Relaxed crystal structures

MgMo2S4 (P-1), relaxed in r2SCAN:
{"group": "P-1", "cell": {"a": 6.847, "b": 6.617, "c": 7.219, "alpha": 77.12, "beta": 107.32, "gamma": 60.59}, "sites": [["Mg", "1a", 0, 0, 0], ["Mg", "1c", 0, 0.5, 0], ["Mo", "2i", 0.207, 0.7963, 0.5076], ["Mo", "2i", 0.1931, 0.2474, 0.5128], ["S", "2i", 0.7776, 0.0625, 0.2201], ["S", "2i", 0.7643, 0.5511, 0.2448], ["S", "2i", 0.3062, 0.0326, 0.2844], ["S", "2i", 0.2947, 0.5206, 0.2996]]}
